Relaxed crystal structures

Co2(SO4)2(OH)·H2O (P1), relaxed in r2SCAN+U:
{"group": "P1", "cell": {"a": 5.04, "b": 5.2, "c": 7.389, "alpha": 109.44, "beta": 107.19, "gamma": 94.66}, "sites": [["Co", "1a", 0, 0.5, 0], ["Co", "1a", 0.4739, -0.0387, 0.4625], ["S", "1a", 0.5683, 0.347, 0.2148], ["S", "1a", 0.4087, 0.5882, 0.7358], ["O", "1a", 0.0945, 0.8113, 0.2324], ["O", "1a", 0.882, 0.1164, 0.7251], ["O", "1a", 0.6857, 0.3015, 0.0478], ["O", "1a", 0.3, 0.6407, 0.9068], ["O", "1a", 0.7264, 0.6533, 0.8184], ["O", "1a", 0.2532, 0.2812, 0.1238], ["O", "1a", 0.661, 0.1522, 0.3167], ["O", "1a", 0.3141, 0.772, 0.6274], ["O", "1a", 0.304, 0.2918, 0.5987], ["O", "1a", 0.6657, 0.635, 0.3626], ["H", "1a", 0.956, 0.9307, 0.244], ["H", "1a", 0.0355, 0.1216, 0.6687], ["H", "1a", 0.8895, 0.9605, 0.7721]]}

Co5O8H2 (P2/m), relaxed in r2SCAN+U:
{"group": "P2/m", "cell": {"a": 4.885, "b": 2.847, "c": 9.174, "beta": 91.36}, "sites": [["Co", "1a", 0, 0, 0], ["Co", "2m", 0.653, 0, 0.2605], ["Co", "2n", 0.1555, 0.5, 0.2681], ["O", "2m", 0.3031, 0, 0.1579], ["O", "2n", 0.8293, 0.5, 0.1501], ["O", "2m", -0.0118, 0, 0.3701], ["O", "2n", 0.4982, 0.5, 0.3687], ["H", "1c", 0, 0, 0.5], ["H", "1h", 0.5, 0.5, 0.5]]}

Co3O3(OH) (Pm), relaxed in r2SCAN+U:
{"group": "Pm", "cell": {"a": 5.278, "b": 2.99, "c": 5.218, "beta": 114.22}, "sites": [["Co", "1a", 0, 0, 0], ["Co", "1b", -0.0601, 0.5, 0.493], ["Co", "1a", 0.4509, 0, 0.559], ["O", "1a", 0.74, 0, 0.2178], ["O", "1a", 0.1782, 0, 0.7637], ["O", "1b", 0.2011, 0.5, 0.2816], ["O", "1b", 0.7247, 0.5, 0.7464], ["H", "1a", 0.5465, 0, 0.0833]]}
